Relaxed structures: Pm-3n V3Si(111) on P63/mmc Co(0001)

1 cell of V3Si(111) on 7 of Co(0001), with [1-10] along [5-4-10]; the film is strained by −1.3% and −1.3% in the plane and +1.2% along its normal. The learned potential PET-MAD placed the film on the substrate, for up to three pairs of terminations. DFT then relaxed up to 6 Å on each side of the interface, with the rest of the substrate held and the rest of the film rigid, and the same atoms of each slab alone.

The interface (42 Co, 9 Si and 27 V atoms), relaxed in r2SCAN+rVV10:
78
Lattice="-1.2331 6.4075 0 -4.9325 -4.2717 0 0 0 36" pbc="T T F"
Co -4.933 -2.848 6.565
Co -3.699 -0.712 6.565
Co -1.233 -0.712 6.565
Co -4.933 1.424 6.565
Co -2.466 1.424 6.565
Co -3.699 3.56 6.565
Co -1.233 3.56 6.565
Co -4.933 -1.424 8.567
Co -2.466 -1.424 8.567
Co -3.699 0.712 8.567
Co -1.233 0.712 8.567
Co -4.933 2.848 8.567
Co -2.466 2.848 8.567
Co -1.233 4.984 8.567
Co -4.933 -2.848 10.568
Co -3.699 -0.712 10.568
Co -1.233 -0.712 10.568
Co -4.933 1.424 10.568
Co -2.466 1.424 10.568
Co -3.699 3.56 10.568
Co -1.233 3.56 10.568
Co -3.705 0.72 12.538
Co -1.234 0.703 12.538
Co -2.455 2.85 12.538
Co -1.232 4.984 12.482
Co -4.934 -1.421 12.563
Co -2.462 -1.421 12.563
Co -4.932 2.845 12.563
Co -2.468 1.425 14.514
Co -4.953 -2.832 14.554
Co -3.679 -0.701 14.552
Co -1.173 -0.718 14.567
Co -4.973 1.377 14.566
Co -3.703 3.538 14.552
Co -1.257 3.619 14.566
Co -4.945 -1.389 16.462
Co -2.436 -1.429 16.46
Co -1.359 0.605 16.532
Co -3.735 0.877 16.53
Co -4.957 2.826 16.462
Co -2.312 2.798 16.529
Co -1.235 4.986 17.225
V -5 -2.984 18.319
V -3.784 -0.584 18.316
V -3.547 3.574 18.316
Si -2.467 1.426 18.933
V -1.504 -0.926 19.419
V -4.981 1.77 19.424
V -0.911 3.435 19.42
Si -3.7 -2.133 20.291
V -3.718 0.373 20.883
V -0.931 0.868 20.885
V -2.751 3.036 20.885
Si -1.233 4.987 21.547
V -5.26 -1.585 22.224
V -2.443 -1.056 22.226
V -4.628 2.647 22.223
Si -2.467 1.427 22.901
V -4.635 0.184 23.59
V -0.308 0.171 23.591
V -2.459 3.926 23.591
Si -3.7 -2.132 24.274
V -2.155 -0.173 24.936
V -4.01 1.955 24.934
V -1.238 2.498 24.935
Si -1.234 4.988 25.634
V -4.951 -3.223 26.276
V -4.021 -0.505 26.274
V -3.364 3.74 26.276
Si -2.468 1.429 26.954
V -1.537 -0.802 27.676
V -4.862 1.735 27.676
V -1.003 3.349 27.677
Si -3.701 -2.132 28.158
V -3.603 0.267 28.943
V -0.897 1.025 28.941
V -2.902 2.993 28.944
Si -1.233 4.99 29.516

The strained slab of Pm-3n V3Si(111) alone (9 Si and 27 V atoms), relaxed in r2SCAN+rVV10:
36
Lattice="-1.2331 6.4075 0 -4.9325 -4.2717 0 0 0 25.6" pbc="T T F"
V -4.944 -2.987 7.17
V -3.824 -0.627 7.17
V -3.572 3.626 7.169
Si -2.469 1.427 7.824
V -1.582 -0.981 8.386
V -4.994 1.865 8.384
V -0.827 3.399 8.383
Si -3.699 -2.132 9.189
V -3.728 0.347 9.74
V -0.899 0.874 9.734
V -2.77 3.06 9.739
Si -1.233 4.987 10.452
V -5.256 -1.583 11.123
V -2.444 -1.054 11.122
V -4.628 2.651 11.122
Si -2.463 1.43 11.778
V -4.632 0.186 12.479
V -0.305 0.172 12.48
V -2.456 3.927 12.48
Si -3.697 -2.131 13.163
V -2.152 -0.172 13.825
V -4.007 1.956 13.822
V -1.235 2.499 13.823
Si -1.231 4.989 14.522
V -4.949 -3.222 15.165
V -4.019 -0.504 15.163
V -3.361 3.741 15.165
Si -2.465 1.431 15.842
V -1.534 -0.801 16.564
V -4.859 1.737 16.565
V -1 3.35 16.566
Si -3.698 -2.131 17.047
V -3.6 0.268 17.832
V -0.894 1.026 17.829
V -2.899 2.994 17.832
Si -1.23 4.992 18.404

The interface (42 Co, 9 Si and 27 V atoms), relaxed in r2SCAN+rVV10:
78
Lattice="-1.2331 6.4075 0 -4.9325 -4.2717 0 0 0 35.84" pbc="T T F"
Co -4.933 -2.848 6.572
Co -3.699 -0.712 6.572
Co -1.233 -0.712 6.572
Co -4.933 1.424 6.572
Co -2.466 1.424 6.572
Co -3.699 3.56 6.572
Co -1.233 3.56 6.572
Co -4.933 -1.424 8.573
Co -2.466 -1.424 8.573
Co -3.699 0.712 8.573
Co -1.233 0.712 8.573
Co -4.933 2.848 8.573
Co -2.466 2.848 8.573
Co -1.233 4.984 8.573
Co -4.933 -2.848 10.574
Co -3.699 -0.712 10.574
Co -1.233 -0.712 10.574
Co -4.933 1.424 10.574
Co -2.466 1.424 10.574
Co -3.699 3.56 10.574
Co -1.233 3.56 10.574
Co -4.92 -1.441 12.547
Co -3.726 0.714 12.543
Co -1.251 0.711 12.547
Co -4.918 2.819 12.545
Co -2.454 2.865 12.546
Co -1.213 5.007 12.544
Co -2.463 -1.425 12.56
Co -4.907 -2.902 14.513
Co -2.529 1.43 14.511
Co -1.199 3.613 14.512
Co -1.19 -0.821 14.564
Co -3.625 -0.618 14.565
Co -3.818 3.581 14.56
Co -4.931 1.426 15.008
Co -4.832 -1.42 16.315
Co -1.286 0.625 16.315
Co -2.524 2.938 16.312
Co -2.467 -1.423 16.59
Co -4.052 -3.502 17.191
Co -3.474 0.988 17.197
Co -1.111 4.648 17.2
Si -1.238 2.139 18.096
V -3.976 -0.861 18.596
V -1.224 -0.397 18.596
V -3.438 3.393 18.597
Si -4.935 1.422 19.25
V -4.588 -2.679 19.921
V -2.495 1.039 19.924
V -1.555 3.778 19.922
Si -2.469 -1.425 20.625
V -4.632 -0.194 21.273
V -0.321 -0.164 21.271
V -3.684 2.495 21.269
Si -1.235 2.137 21.951
V -3.71 -2.499 22.625
V -2.777 0.19 22.618
V -2.149 4.447 22.618
Si -4.935 1.423 23.298
V -4.942 -1.076 23.996
V -0.929 0.543 23.995
V -2.766 2.665 23.996
Si -2.467 -1.425 24.68
V -4.013 -3.377 25.319
V -3.386 0.887 25.319
V -1.239 4.622 25.322
Si -1.234 2.135 26.021
V -4.036 -0.919 26.713
V -1.246 -0.319 26.711
V -3.353 3.371 26.711
Si -4.932 1.424 27.265
V -4.64 -2.762 28.085
V -2.537 1.126 28.086
V -1.458 3.77 28.086
Si -2.466 -1.424 28.648
V -4.514 -0.047 29.273
V -3.86 2.515 29.272
V -1.483 6.073 29.271

The strained slab of Pm-3n V3Si(111) alone (9 Si and 27 V atoms), relaxed in r2SCAN+rVV10:
36
Lattice="-1.2331 6.4075 0 -4.9325 -4.2717 0 0 0 25.6" pbc="T T F"
Si -1.231 2.133 7.156
V -3.995 -0.74 7.764
V -1.103 -0.444 7.769
V -3.523 3.307 7.765
Si -4.929 1.42 8.558
V -4.569 -2.624 8.997
V -2.447 0.993 8.996
V -1.606 3.756 8.997
Si -2.464 -1.429 9.747
V -4.624 -0.224 10.426
V -0.341 -0.158 10.425
V -3.661 2.507 10.427
Si -1.232 2.132 11.087
V -3.714 -2.505 11.739
V -2.771 0.189 11.738
V -2.144 4.434 11.74
Si -4.932 1.418 12.428
V -4.94 -1.08 13.126
V -0.927 0.538 13.125
V -2.764 2.661 13.126
Si -2.464 -1.429 13.81
V -4.01 -3.381 14.449
V -3.384 0.883 14.449
V -1.237 4.618 14.452
Si -1.231 2.131 15.151
V -4.034 -0.923 15.843
V -1.244 -0.323 15.841
V -3.351 3.367 15.841
Si -4.93 1.419 16.395
V -4.638 -2.766 17.215
V -2.535 1.122 17.216
V -1.455 3.765 17.215
Si -2.464 -1.428 17.778
V -4.511 -0.052 18.402
V -3.858 2.511 18.402
V -1.48 6.069 18.401
